Relaxed structures from a DFT study of W on Y's site in YAl3N4 (Cm)

They can include metastable forms and reference structures, such as a clean host or a free molecule. Learned potentials proposed many of the starting structures, and made any amorphous part.

A periodic cell (Al27N36WY8, charge +3), relaxed in r2SCAN:
72
Lattice="0 -9.8123 0 9.1326 0 5.0285 -8.6343 -4.9061 5.0669" pbc="T T T"
N 0.12 -8.422 1.18
N 0.118 -1.389 1.182
N 0.149 -4.906 1.311
Al 1.938 -8.209 2.075
Al 1.854 -4.905 2.076
Al 1.937 -1.6 2.076
Al -1.414 -11.413 2.441
Al -1.415 -8.209 2.441
Al -1.356 -4.905 2.404
N -1.209 -9.81 3.398
N -1.196 -6.572 3.36
N 4.711 -4.907 3.415
N -1.194 -3.237 3.36
N 4.762 -8.189 3.465
N 4.761 -1.625 3.466
N 1.288 -8.182 3.869
N 1.285 -4.904 3.929
N 1.289 -1.625 3.87
N -4.635 -9.81 3.967
N -4.654 -6.515 3.997
N -4.653 -3.293 3.997
N 7.442 -9.809 4.107
Al 0.402 -9.81 4.433
Al 0.416 -6.545 4.399
Al 0.417 -3.264 4.399
Al -5.519 -11.443 4.484
Al -5.519 -8.179 4.484
Al 6.318 -8.088 4.525
Al 6.318 -4.905 4.455
Al 6.318 -1.723 4.526
Al -5.484 -4.904 4.581
Y -2.696 -9.813 5.048
Y 3.205 -8.158 5.041
Y -2.675 -6.525 5.043
Y 3.208 -4.907 5.038
Y -2.675 -3.29 5.043
Y 3.205 -1.655 5.043
Y -8.616 -11.466 5.065
Y -8.615 -8.157 5.067
N -2.567 -11.468 6.382
N 3.332 -9.812 6.364
N -2.567 -8.159 6.383
N 3.313 -6.518 6.434
N 3.312 -3.297 6.435
N -5.851 -11.47 6.515
N 0.099 -9.812 6.474
N -5.852 -8.151 6.515
N 6.004 -8.165 6.494
N 0.128 -6.547 6.502
N -2.492 -4.907 6.461
N 6.003 -4.904 6.492
N 0.127 -3.264 6.502
N 6.004 -1.644 6.494
N -5.758 -4.905 6.554
Al -0.864 -11.437 7.127
Al 5.023 -9.811 7.128
Al -0.863 -8.186 7.127
Al 5.033 -6.512 7.15
Al -0.762 -4.905 7.063
Al 5.032 -3.298 7.15
Al 1.83 -13.007 7.491
Al -4.03 -11.455 7.51
Al 1.855 -9.813 7.477
Al -4.03 -8.17 7.511
Al 1.831 -6.618 7.49
Al -3.991 -4.907 7.545
N 1.982 -11.426 8.495
N 1.981 -8.2 8.495
N 1.834 -4.905 8.722
N -1.398 -11.432 9.013
N -1.397 -8.189 9.013
W 0.479 -4.906 10.064

A periodic cell (Al27N36WY8, charge +1, atomic moments summing to 1.7 μB), relaxed in r2SCAN:
72
Lattice="0 -9.8123 0 9.1326 0 5.0285 -8.6343 -4.9061 5.0669" pbc="T T T"
Y 0.021 -6.636 0.029
Y 0.021 -3.175 0.028
N 0.144 -8.431 1.294
N 0.146 -4.905 1.285
N 0.143 -1.381 1.296
Al 1.869 -8.242 2.076
Al 1.839 -4.906 2.068
Al 1.868 -1.569 2.076
Al -1.351 -11.383 2.438
Al -1.35 -8.238 2.436
Al -1.33 -4.904 2.409
N -1.182 -6.571 3.367
N 4.719 -4.907 3.415
N -1.184 -3.238 3.368
N -1.241 -9.81 3.485
N 4.761 -8.193 3.453
N 4.76 -1.62 3.453
N 1.3 -8.186 3.928
N 1.284 -4.904 3.934
N 1.299 -1.624 3.928
N -4.654 -9.811 3.972
N -4.651 -6.521 3.982
N -4.652 -3.288 3.982
Al 0.417 -6.551 4.428
Al 0.415 -3.258 4.428
Al -5.537 -11.451 4.483
Al 0.396 -9.811 4.473
Al -5.536 -8.171 4.484
Al 6.357 -8.143 4.484
Al -5.518 -4.905 4.548
Al 6.344 -4.905 4.451
Al 6.357 -1.667 4.484
Y 3.229 -8.164 5.044
Y -2.679 -6.532 5.024
Y 3.213 -4.909 5.029
Y -2.681 -3.284 5.025
Y 3.227 -1.645 5.044
Y -2.736 -9.812 5.083
N -2.571 -11.478 6.396
N 3.335 -9.812 6.382
N -2.571 -8.148 6.396
N 3.328 -6.52 6.412
N -2.521 -4.908 6.406
N 3.326 -3.292 6.412
N -5.852 -11.473 6.522
N 0.096 -9.811 6.501
N -5.852 -8.15 6.523
N 6.016 -8.177 6.495
N 0.112 -6.546 6.489
N -5.746 -4.906 6.545
N 6.017 -4.903 6.492
N 0.112 -3.264 6.489
N 6.015 -1.631 6.495
Al -0.864 -11.44 7.139
Al 5.038 -9.81 7.131
Al -0.863 -8.183 7.14
Al 5.047 -6.521 7.133
Al -0.806 -4.905 7.08
Al 5.045 -3.285 7.132
Al 1.838 -13.039 7.494
Al -4.044 -11.467 7.515
Al 1.853 -9.812 7.503
Al -4.044 -8.158 7.514
Al 1.839 -6.586 7.493
Al -4.004 -4.907 7.519
N 1.978 -11.437 8.488
N 1.98 -8.187 8.488
N 1.865 -4.906 8.585
N -1.4 -11.439 9.015
N -1.4 -8.182 9.015
N -1.271 -4.904 9.05
W 0.47 -4.908 9.968

A periodic cell (Al27N36WY8, charge -1), relaxed in r2SCAN:
72
Lattice="0 -9.8123 0 9.1326 0 5.0285 -8.6343 -4.9061 5.0669" pbc="T T T"
Y -0.03 -3.047 0.04
Y -0.006 -6.74 0.055
N 0.134 -4.905 1.24
N 0.199 -8.473 1.373
N 0.192 -1.36 1.425
Al 1.81 -4.902 2.047
Al 1.87 -8.273 2.11
Al 1.876 -1.55 2.12
Al -1.302 -4.907 2.399
Al -1.319 -11.383 2.469
Al -1.301 -8.259 2.451
N -1.171 -6.571 3.373
N 4.702 -4.914 3.434
N -1.18 -3.255 3.393
N -1.243 -9.813 3.543
N 4.764 -8.192 3.459
N 4.797 -1.626 3.465
N 1.274 -4.908 3.926
N 1.338 -11.441 4
N -4.675 -9.806 3.996
N 1.33 -8.192 3.99
N -4.689 -6.511 3.996
N -4.686 -3.287 3.998
Al 0.42 -6.561 4.441
Al 6.344 -4.916 4.449
Al 0.422 -3.254 4.446
Al -5.566 -11.448 4.508
Al 0.412 -9.817 4.51
Al -5.569 -8.165 4.511
Al 6.408 -8.157 4.454
Al 6.46 -1.657 4.459
Al -5.596 -4.897 4.573
Y -2.699 -6.554 4.991
Y 3.187 -4.904 5.041
Y -2.707 -3.258 5.003
Y -2.761 -9.816 5.102
Y 3.26 -8.166 5.077
Y 3.279 -1.632 5.069
N -2.543 -4.909 6.327
N -2.576 -11.481 6.406
N 3.333 -9.808 6.418
N -2.579 -8.145 6.389
N 3.308 -6.509 6.432
N 3.317 -3.289 6.423
N -5.841 -11.472 6.54
N 0.092 -9.813 6.52
N -5.835 -8.151 6.547
N 6.016 -8.182 6.524
N 0.1 -6.547 6.46
N 6.006 -4.904 6.515
N 0.108 -3.258 6.463
N 6.014 -1.63 6.543
N -5.706 -4.91 6.582
Al -0.825 -4.902 7.017
Al -0.871 -8.187 7.141
Al 5.028 -6.518 7.148
Al -0.868 -11.442 7.15
Al 5.041 -9.809 7.158
Al 5.032 -3.284 7.151
Al 1.819 -13.053 7.527
Al -4.052 -11.47 7.529
Al 1.841 -9.807 7.539
Al -4.035 -8.157 7.535
Al -3.97 -4.912 7.522
Al 1.807 -6.546 7.552
N 1.961 -11.438 8.507
N 1.964 -8.181 8.506
N 1.803 -4.875 8.585
N -1.401 -4.88 8.854
N -1.417 -11.42 9.006
N -1.431 -8.237 8.982
W 0.228 -4.985 9.926

A periodic cell (Al27N36WY8, charge -1, atomic moments summing to 1.5 μB), relaxed in r2SCAN:
72
Lattice="0 -9.8123 0 9.1326 0 5.0285 -8.6343 -4.9061 5.0669" pbc="T T T"
N 0.138 -4.905 1.24
N 0.168 -8.434 1.328
N 0.138 -1.367 1.278
Al 1.812 -4.911 2.04
Al 1.854 -8.25 2.071
Al 1.818 -1.538 2.059
Al -1.314 -11.375 2.411
Al -1.308 -8.244 2.431
Al -1.312 -4.905 2.378
N -1.182 -3.245 3.347
N 4.761 -8.182 3.444
N -1.167 -6.563 3.371
N 4.687 -4.897 3.43
N -1.243 -9.812 3.502
N 4.711 -1.638 3.467
N 1.289 -4.899 3.922
N 1.296 -1.611 3.936
N -4.638 -9.814 3.969
N 1.311 -8.18 3.952
N -4.592 -6.551 3.996
N -4.617 -3.291 4.012
N 7.193 -0.059 3.966
Al 0.427 -6.544 4.433
Al 0.408 -3.25 4.413
Al -5.528 -11.455 4.486
Al 0.395 -9.804 4.481
Al -5.523 -8.178 4.486
Al 6.386 -8.162 4.466
Al 6.329 -4.899 4.453
Al 6.323 -1.679 4.495
Al -5.482 -4.929 4.567
Y 3.247 -8.174 5.035
Y -2.634 -6.531 5.039
Y -2.638 -3.267 5.03
Y -2.737 -9.797 5.083
Y -8.609 -8.016 5.074
Y 3.195 -4.909 5.066
Y 3.198 -1.669 5.079
N -2.584 -11.454 6.392
N 3.352 -9.811 6.376
N -2.579 -8.145 6.417
N 3.351 -6.549 6.41
N -2.521 -4.901 6.403
N 0.073 -3.238 6.42
N -5.839 -11.471 6.523
N 0.096 -9.797 6.513
N -5.856 -8.153 6.51
N 6.035 -8.183 6.508
N 0.112 -6.535 6.493
N 6.005 -4.908 6.498
N 3.296 -3.303 6.459
N 6.001 -1.648 6.513
N -5.724 -4.906 6.563
Al -0.872 -11.432 7.136
Al 5.055 -9.819 7.128
Al 5.068 -6.54 7.141
Al -0.868 -8.167 7.161
Al -0.808 -4.869 7.152
Al 5.03 -3.29 7.159
Al -4.052 -11.457 7.519
Al 1.874 -9.809 7.511
Al -4.076 -8.156 7.516
Al 1.858 -6.589 7.514
Al -3.997 -4.913 7.528
Al 1.765 -13.091 7.591
N 2.018 -11.412 8.476
N 2.011 -8.199 8.481
N 2.01 -4.987 8.57
N -1.447 -11.408 8.991
N -1.426 -8.189 9.026
W 0.426 -4.768 9.764
Y 0.502 -11.62 10.066

A periodic cell (Al27N36WY8, charge -3), relaxed in r2SCAN:
72
Lattice="0 -9.8123 0 9.1326 0 5.0285 -8.6343 -4.9061 5.0669" pbc="T T T"
N 0.152 -4.905 1.208
N 0.14 -8.439 1.333
N 0.136 -1.371 1.333
N 3.011 -9.811 1.758
Al 1.842 -8.286 2.048
Al 1.811 -4.904 2.043
Al 1.84 -1.521 2.048
Al -1.306 -4.904 2.348
Al -1.326 -11.366 2.412
Al -1.323 -8.254 2.411
N -1.19 -6.553 3.331
N -1.189 -3.253 3.332
N -1.252 -9.81 3.52
N 4.817 -8.146 3.493
N 4.696 -4.908 3.487
N 4.81 -1.674 3.496
N -4.675 -9.805 3.932
N 1.305 -8.191 3.939
N 1.283 -4.904 3.931
N 1.306 -1.617 3.941
N 7.287 -9.816 4.023
N -4.541 -6.53 4.028
N -4.534 -3.27 4.03
Al -5.521 -11.493 4.449
Al -5.524 -8.124 4.449
Al 0.394 -6.581 4.398
Al 0.395 -3.228 4.398
Al 0.393 -9.811 4.478
Al 6.428 -8.191 4.501
Al 6.374 -4.905 4.483
Al 6.424 -1.624 4.503
Al -5.583 -4.903 4.775
Y -8.525 -11.659 5.047
Y -2.792 -9.816 5.05
Y 3.247 -8.146 5.008
Y 3.243 -1.665 5.017
Y -8.526 -7.962 5.052
Y -2.574 -6.537 5.088
Y 3.181 -4.903 5.115
Y -2.57 -3.284 5.093
N 0 -12.936 6.329
N 3.356 -9.808 6.311
N 0.002 -6.695 6.327
N -2.612 -11.426 6.419
N -2.614 -8.206 6.418
N -5.845 -11.464 6.527
N 0.089 -9.813 6.495
N -5.847 -8.157 6.525
N 6.019 -8.178 6.523
N 3.332 -6.55 6.454
N -2.452 -4.914 6.468
N 6.007 -4.903 6.493
N 3.332 -3.263 6.462
N 6.015 -1.627 6.525
Al -0.888 -11.409 7.129
Al 5.044 -9.808 7.106
Al -0.889 -8.219 7.128
Al 5.064 -6.532 7.185
Al -0.675 -4.907 7.215
Al 5.065 -3.274 7.189
Al 1.733 -6.647 7.437
Al 1.737 -12.982 7.453
Al -4.061 -11.452 7.543
Al 1.869 -9.809 7.45
Al -4.064 -8.176 7.543
Al -3.896 -4.91 7.626
N 1.202 -4.911 7.862
N 2.029 -11.383 8.408
N 2.024 -8.235 8.409
N -1.369 -11.431 9.024
N -1.369 -8.192 9.024
W 0.924 -4.898 9.718

A periodic cell (Al27N36WY8, charge -2, atomic moments summing to 0.8 μB), relaxed in r2SCAN:
72
Lattice="0 -9.8123 0 9.1326 0 5.0285 -8.6343 -4.9061 5.0669" pbc="T T T"
N 0.15 -4.909 1.225
N 0.163 -8.46 1.313
N 0.165 -1.355 1.313
N 3.021 -9.815 1.752
Al 1.817 -4.907 2.048
Al 1.856 -8.289 2.074
Al 1.858 -1.525 2.08
Al -1.31 -11.361 2.413
Al -1.309 -8.258 2.412
Al -1.318 -4.905 2.356
N -1.192 -6.561 3.327
N -1.189 -3.245 3.324
N -1.237 -9.81 3.514
N 4.834 -8.154 3.496
N 4.691 -4.908 3.476
N 4.829 -1.664 3.496
N -4.673 -9.805 3.939
N 1.309 -8.192 3.941
N 1.282 -4.906 3.929
N 1.309 -1.619 3.944
N -4.589 -6.515 4.037
N -4.575 -3.279 4.037
Al 0.396 -6.58 4.391
Al 0.397 -3.232 4.391
Al -5.526 -11.477 4.46
Al 0.399 -9.811 4.487
Al 6.433 -8.177 4.508
Al -5.528 -8.139 4.461
Al 6.358 -4.904 4.477
Al 6.43 -1.633 4.508
Al -5.564 -4.892 4.79
Y -2.781 -9.817 5.045
Y 3.253 -8.158 5.009
Y 3.251 -1.653 5.014
Y -8.552 -11.637 5.061
Y -8.553 -7.992 5.066
Y -2.593 -6.529 5.082
Y 3.181 -4.905 5.109
Y -2.583 -3.288 5.085
N 0.004 -12.934 6.322
N 3.354 -9.81 6.33
N 0.003 -6.694 6.321
N -2.614 -11.431 6.408
N -2.617 -8.2 6.406
N 3.331 -6.558 6.44
N 3.331 -3.255 6.446
N -5.849 -11.475 6.529
N 0.093 -9.812 6.505
N 6.028 -8.177 6.523
N -5.851 -8.15 6.528
N -2.43 -4.911 6.47
N 5.998 -4.903 6.494
N 6.028 -1.629 6.523
Al -0.895 -11.406 7.124
Al 5.049 -9.808 7.108
Al -0.897 -8.219 7.122
Al 5.051 -6.529 7.184
Al -0.65 -4.907 7.172
Al 5.054 -3.276 7.187
Al 1.726 -12.98 7.408
Al 1.724 -6.644 7.397
Al -4.058 -11.457 7.54
Al 1.873 -9.808 7.472
Al -4.059 -8.171 7.541
Al -3.884 -4.908 7.62
N 1.218 -4.907 7.865
N 2.013 -11.408 8.428
N 2.009 -8.209 8.43
N -1.375 -11.423 9.022
N -1.374 -8.197 9.021
N -1.279 -4.906 9.112
W 0.828 -4.908 9.729

A periodic cell (Al27N36WY8, charge -2, atomic moments summing to 2.4 μB), relaxed in r2SCAN:
72
Lattice="0 -9.8123 0 9.1326 0 5.0285 -8.6343 -4.9061 5.0669" pbc="T T T"
N 0.133 -8.38 1.299
N 0.153 -4.91 1.262
N 0.144 -1.427 1.285
N 3.044 -9.814 1.763
Al 1.862 -8.28 2.04
Al 1.866 -1.533 2.048
Al 1.837 -4.908 2.062
Al -1.342 -8.241 2.406
Al -1.332 -4.907 2.379
Al -1.333 -1.567 2.399
N -1.201 -6.559 3.338
N -1.192 -3.25 3.332
N -1.23 -9.814 3.482
N 4.829 -8.143 3.496
N 4.698 -4.908 3.468
N 4.823 -1.676 3.5
N -4.694 -9.803 3.935
N 1.304 -8.196 3.907
N 1.289 -4.907 3.933
N 1.307 -1.616 3.912
N -4.577 -6.508 4.039
N -4.553 -3.276 4.04
N 7.317 -9.811 4.071
Al 0.395 -6.586 4.389
Al 0.399 -3.228 4.391
Al -5.526 -11.488 4.456
Al 0.401 -9.811 4.465
Al 6.423 -8.191 4.519
Al -5.529 -8.125 4.459
Al 6.352 -4.905 4.472
Al 6.421 -1.619 4.52
Al -5.534 -4.882 4.795
W -8.216 -4.893 4.855
Y -2.782 -9.816 5.022
Y 3.241 -8.158 4.995
Y 3.24 -1.655 5.008
Y -8.562 -11.564 5.059
Y -8.57 -8.073 5.065
Y -2.584 -6.522 5.095
Y 3.197 -4.905 5.097
Y -2.567 -3.294 5.099
N 0.014 -12.92 6.318
N 3.343 -9.809 6.328
N 0.012 -6.712 6.312
N -2.604 -11.418 6.403
N -2.609 -8.21 6.4
N 3.336 -6.559 6.43
N 3.338 -3.259 6.443
N -5.84 -11.468 6.522
N 0.097 -9.812 6.493
N -5.844 -8.155 6.523
N 6.011 -8.173 6.534
N -2.423 -4.912 6.486
N 6.002 -4.904 6.495
N 6.013 -1.631 6.533
Al -0.882 -11.402 7.116
Al 5.035 -9.807 7.107
Al -0.887 -8.224 7.113
Al 5.049 -6.529 7.185
Al -0.645 -4.908 7.23
Al 5.057 -3.276 7.188
Al 1.726 -13.019 7.385
Al 1.723 -6.616 7.366
Al -4.047 -11.452 7.536
Al 1.867 -9.808 7.466
Al -4.049 -8.175 7.537
Al -3.869 -4.91 7.641
N 1.171 -4.917 7.893
N 2.002 -11.432 8.422
N 1.995 -8.184 8.429
N -1.373 -11.425 9.018
N -1.375 -8.195 9.016

A periodic cell (Al27N36WY8, atomic moments summing to 0.9 μB), relaxed in r2SCAN:
72
Lattice="0 -9.8123 0 9.1326 0 5.0285 -8.6343 -4.9061 5.0669" pbc="T T T"
Y 0.008 -6.709 0.042
Y 0.012 -3.102 0.04
N 0.135 -4.906 1.258
N 0.151 -8.471 1.361
N 0.15 -1.343 1.361
Al 1.843 -8.264 2.103
Al 1.812 -4.906 2.061
Al 1.841 -1.55 2.101
Al -1.316 -4.906 2.4
Al -1.33 -11.371 2.463
Al -1.329 -8.251 2.463
N -1.179 -6.567 3.38
N 4.702 -4.908 3.433
N -1.181 -3.244 3.38
N -1.259 -9.811 3.538
N 4.756 -8.196 3.454
N 4.755 -1.62 3.455
N 1.276 -4.906 3.938
N 1.307 -11.434 3.974
N -4.659 -9.81 3.987
N 1.309 -8.189 3.977
N -4.654 -6.524 3.993
N -4.659 -3.288 3.995
Al 0.415 -6.556 4.445
Al 0.415 -3.256 4.443
Al -5.549 -11.451 4.497
Al 0.391 -9.812 4.508
Al -5.548 -8.171 4.497
Al 6.365 -8.143 4.474
Al 6.341 -4.908 4.462
Al 6.366 -1.67 4.474
Al -5.531 -4.908 4.562
Y -2.679 -6.549 5.021
Y 3.197 -4.907 5.048
Y -2.684 -3.266 5.02
Y -2.757 -9.813 5.115
Y 3.245 -8.173 5.062
Y 3.239 -1.641 5.062
N -2.582 -11.483 6.41
N 3.334 -9.814 6.403
N -2.581 -8.145 6.411
N 3.321 -6.525 6.425
N -2.537 -4.907 6.381
N 3.318 -3.288 6.426
N -5.859 -11.478 6.534
N 0.087 -9.811 6.527
N 6.02 -8.184 6.507
N -5.858 -8.147 6.535
N 0.099 -6.548 6.486
N 6.006 -4.903 6.509
N 0.1 -3.263 6.485
N 6.019 -1.629 6.505
N -5.74 -4.907 6.562
Al 5.042 -9.812 7.146
Al 5.044 -6.525 7.141
Al -0.822 -4.906 7.062
Al 5.04 -3.284 7.143
Al -0.875 -11.44 7.156
Al -0.874 -8.184 7.158
Al 1.821 -13.039 7.521
Al -4.06 -11.468 7.525
Al 1.848 -9.813 7.528
Al -4.059 -8.159 7.526
Al 1.825 -6.586 7.519
Al -4.007 -4.907 7.515
N 1.979 -11.432 8.498
N 1.981 -8.195 8.496
N 1.865 -4.907 8.567
N -1.419 -11.428 9.02
N -1.42 -8.198 9.022
N -1.336 -4.905 8.989
W 0.41 -4.907 9.871

A periodic cell (Al27N36WY8, atomic moments summing to 2.4 μB), relaxed in r2SCAN:
72
Lattice="0 -9.8123 0 9.1326 0 5.0285 -8.6343 -4.9061 5.0669" pbc="T T T"
Y 0.014 -3.2 0.043
N 0.138 -4.922 1.285
N 0.131 -1.399 1.297
N 0.163 -8.35 1.419
Al 1.888 -8.221 2.12
Al 1.826 -4.914 2.073
Al 1.848 -1.565 2.081
Al -1.355 -11.382 2.436
Al -1.33 -4.908 2.417
Al -1.365 -8.225 2.472
N 4.768 -8.202 3.449
N -1.202 -6.555 3.406
N 4.704 -4.906 3.438
N -1.197 -3.242 3.375
N -1.242 -9.815 3.505
N 4.738 -1.626 3.454
N 1.272 -4.905 3.941
N 1.295 -1.621 3.942
N -4.655 -9.807 3.979
N 1.318 -8.18 3.982
N -4.656 -6.532 3.986
N -4.661 -3.288 3.992
Al 0.4 -3.256 4.44
Al -5.54 -11.452 4.487
Al 0.397 -9.808 4.494
Al -5.546 -8.172 4.484
Al 6.395 -8.188 4.463
Al 0.406 -6.552 4.458
Al -5.564 -4.913 4.525
Al 6.334 -4.906 4.467
Al 6.351 -1.649 4.474
Y -2.698 -6.545 5.044
Y -2.688 -3.283 5.03
Y -8.625 -11.581 5.07
Y -2.742 -9.814 5.095
Y 3.259 -8.177 5.055
Y 3.191 -4.904 5.052
Y 3.219 -1.642 5.061
N -2.573 -11.478 6.401
N 3.333 -9.812 6.396
N -2.579 -8.161 6.418
N 3.332 -6.531 6.415
N -2.535 -4.912 6.395
N 3.308 -3.287 6.429
N -5.836 -11.468 6.541
N 0.088 -9.814 6.516
N -5.864 -8.152 6.53
N 6.017 -8.184 6.508
N 0.097 -6.556 6.488
N 6.007 -4.904 6.507
N 0.092 -3.265 6.475
N 6.005 -1.631 6.504
N -5.759 -4.902 6.556
Al -0.865 -11.452 7.146
Al 5.036 -9.813 7.139
Al 5.045 -6.53 7.139
Al -0.816 -4.91 7.114
Al 5.029 -3.283 7.142
Al -0.867 -8.182 7.152
Al 1.799 -13.078 7.532
Al -4.033 -11.466 7.53
Al 1.847 -9.812 7.511
Al -4.057 -8.165 7.526
Al 1.826 -6.569 7.492
Al -4.012 -4.911 7.514
N 1.988 -11.431 8.486
N 1.967 -8.184 8.494
N 1.859 -4.94 8.53
N -1.424 -11.431 9.012
N -1.406 -8.184 9.031
N -1.298 -4.948 8.991
W 0.472 -14.582 10.069

A periodic cell (Al27N36WY8, charge +2, atomic moments summing to 0.9 μB), relaxed in r2SCAN:
72
Lattice="0 -9.8123 0 9.1326 0 5.0285 -8.6343 -4.9061 5.0669" pbc="T T T"
N 0.12 -8.401 1.235
N 0.138 -1.409 1.237
N 0.151 -4.905 1.307
Al 1.899 -8.212 2.068
Al 1.855 -4.905 2.073
Al 1.906 -1.597 2.071
Al -1.393 -8.21 2.436
Al -1.347 -4.904 2.408
Al -1.388 -1.598 2.434
N -1.219 -9.811 3.422
N -1.197 -6.565 3.372
N 4.719 -4.906 3.421
N -1.193 -3.242 3.371
N 4.759 -8.188 3.459
N 4.759 -1.621 3.456
N 1.291 -8.182 3.89
N 1.287 -4.905 3.931
N 1.295 -1.627 3.893
N -4.644 -9.811 3.965
N -4.656 -6.521 3.989
N -4.655 -3.289 3.99
Al 0.401 -9.812 4.441
Al 0.413 -6.546 4.417
Al 0.416 -3.264 4.419
Al -5.528 -11.446 4.483
Al -5.53 -8.178 4.483
Al 6.348 -8.131 4.497
Al -5.513 -4.906 4.548
Al 6.335 -4.904 4.454
Al 6.349 -1.673 4.495
Y 3.212 -8.165 5.043
Y -2.683 -6.525 5.043
Y 3.207 -4.908 5.037
Y -2.682 -3.288 5.04
Y 3.215 -1.651 5.045
Y -8.614 -11.47 5.073
Y -2.71 -9.814 5.056
Y -8.616 -8.15 5.074
N -2.565 -11.469 6.386
N 3.33 -9.813 6.372
N -2.566 -8.16 6.386
N 3.318 -6.521 6.421
N -2.506 -4.905 6.445
N 3.319 -3.295 6.423
N -5.845 -11.47 6.519
N 0.096 -9.812 6.479
N -5.843 -8.152 6.521
N 6.007 -8.169 6.494
N 0.118 -6.547 6.496
N -5.767 -4.903 6.54
N 6.008 -4.904 6.492
N 0.121 -3.265 6.496
N 6.009 -1.638 6.491
Al -0.859 -11.442 7.131
Al 5.029 -9.81 7.124
Al -0.86 -8.182 7.13
Al 5.036 -6.52 7.141
Al -0.785 -4.903 7.101
Al 5.038 -3.289 7.141
Al 1.835 -13.04 7.498
Al -4.03 -11.457 7.513
Al 1.85 -9.815 7.484
Al -4.03 -8.167 7.514
Al 1.834 -6.591 7.495
Al -4.004 -4.904 7.533
N 1.978 -11.436 8.491
N 1.976 -8.194 8.491
N 1.835 -4.914 8.643
N -1.395 -11.437 9.013
N -1.396 -8.18 9.012
N -1.214 -4.897 9.124
W 0.506 -4.906 10.081

A periodic cell (Al27N36WY8, charge -1, atomic moments summing to 1.6 μB), relaxed in r2SCAN:
72
Lattice="0 -9.8123 0 9.1326 0 5.0285 -8.6343 -4.9061 5.0669" pbc="T T T"
N 0.177 -8.441 1.342
N 0.173 -4.92 1.274
N 0.187 -1.379 1.328
N 3.028 -9.819 1.742
Al 1.909 -8.268 2.11
Al 1.854 -4.915 2.086
Al 1.913 -1.556 2.115
Al -1.315 -11.378 2.445
Al -1.312 -4.913 2.397
Al -1.321 -8.25 2.451
N -1.172 -3.25 3.349
N -1.182 -6.567 3.359
N -1.209 -9.818 3.52
N 4.85 -8.169 3.519
N 4.727 -4.915 3.487
N 4.846 -1.659 3.521
N 1.332 -8.195 3.949
N -4.666 -9.809 3.971
N 1.303 -4.912 3.951
N 1.335 -1.625 3.951
N -4.604 -6.497 4.058
N -4.58 -3.301 4.058
Al 0.414 -6.583 4.418
Al 0.42 -3.24 4.416
Al -5.515 -11.487 4.483
Al 0.426 -9.817 4.503
Al 6.448 -8.183 4.532
Al -5.517 -8.139 4.486
Al 6.378 -4.91 4.495
Al 6.445 -1.635 4.535
Al -5.548 -4.89 4.793
W -8.318 -4.9 4.924
Y 3.27 -8.174 5.042
Y -8.546 -11.592 5.098
Y -2.758 -9.821 5.069
Y -8.552 -8.064 5.103
Y -2.592 -6.524 5.109
Y 3.213 -4.907 5.108
Y -2.572 -3.304 5.113
Y 3.272 -1.653 5.051
N 0.04 -12.943 6.344
N 0.039 -6.697 6.344
N -2.583 -11.441 6.424
N 3.36 -9.814 6.376
N -2.589 -8.199 6.423
N 3.35 -6.555 6.448
N 0.117 -9.816 6.521
N -2.398 -4.918 6.504
N 6.022 -4.909 6.516
N 3.35 -3.272 6.461
N -5.827 -11.48 6.556
N -5.832 -8.156 6.556
N 6.042 -8.179 6.554
N 6.045 -1.635 6.552
Al -0.862 -11.413 7.136
Al 5.057 -9.811 7.14
Al -0.865 -8.22 7.135
Al 5.059 -6.524 7.202
Al -0.599 -4.914 7.21
Al 5.066 -3.29 7.204
Al 1.746 -13.027 7.411
Al 1.746 -6.616 7.394
Al 1.879 -9.813 7.507
Al -4.021 -11.465 7.562
Al -4.023 -8.175 7.565
Al -3.868 -4.914 7.633
N 1.214 -4.919 7.974
N 2.006 -11.443 8.461
N 2 -8.183 8.467
N -1.346 -11.436 9.043
N -1.349 -8.194 9.043
N -1.21 -4.909 9.15

A periodic cell (Al27N36WY8, charge -1, atomic moments summing to 1.6 μB), relaxed in r2SCAN:
72
Lattice="0 -9.8123 0 9.1326 0 5.0285 -8.6343 -4.9061 5.0669" pbc="T T T"
Y 0.025 -6.757 0.031
Y 0.026 -3.086 0.032
N 0.152 -4.923 1.232
N 0.204 -8.463 1.403
N 0.206 -1.383 1.402
Al 1.825 -4.923 2.044
Al 1.887 -8.278 2.112
Al 1.889 -1.566 2.109
Al -1.307 -11.38 2.443
Al -1.308 -8.274 2.444
Al -1.288 -4.921 2.388
N 4.778 -8.208 3.438
N -1.163 -6.581 3.365
N 4.716 -4.923 3.431
N -1.163 -3.26 3.367
N 4.78 -1.636 3.439
N -1.23 -9.828 3.537
N 1.289 -4.921 3.923
N -4.64 -9.826 3.979
N 1.35 -8.205 3.993
N -4.645 -6.541 3.982
N -4.646 -3.3 3.983
N 1.351 -1.639 3.99
Al 6.415 -8.19 4.442
Al 0.432 -6.576 4.436
Al 0.433 -3.266 4.435
Al 6.419 -1.649 4.446
Al -5.534 -11.467 4.486
Al 0.423 -9.83 4.506
Al -5.534 -8.187 4.485
Al -5.551 -4.922 4.538
Al 6.358 -4.921 4.456
Y -2.669 -6.573 4.999
Y 3.203 -4.919 5.045
Y -2.668 -3.273 5
Y -2.735 -9.828 5.102
Y 3.289 -8.191 5.063
Y 3.287 -1.654 5.062
N -2.525 -4.923 6.327
N -2.56 -11.493 6.403
N 3.354 -9.829 6.406
N -2.56 -8.164 6.404
N 3.334 -6.54 6.418
N 3.334 -3.302 6.422
N -5.831 -11.489 6.531
N 0.104 -9.826 6.524
N -5.828 -8.171 6.53
N 6.03 -8.195 6.504
N 0.108 -6.566 6.455
N 6.024 -4.919 6.503
N 0.107 -3.275 6.455
N 6.029 -1.642 6.503
N -5.701 -4.923 6.559
Al -0.852 -11.462 7.15
Al 5.063 -9.823 7.138
Al 5.053 -6.541 7.133
Al -0.812 -4.92 7.059
Al 5.055 -3.297 7.135
Al -0.852 -8.192 7.15
Al -4.033 -11.482 7.52
Al 1.862 -9.829 7.522
Al -4.033 -8.174 7.522
Al 1.82 -6.575 7.515
Al -3.966 -4.922 7.498
Al 1.817 -3.269 7.515
N 1.996 -11.452 8.489
N 1.994 -8.206 8.488
N 1.869 -4.921 8.517
N -1.359 -4.917 8.887
N -1.405 -11.437 9.01
N -1.406 -8.216 9.009
W 0.391 -4.921 9.94
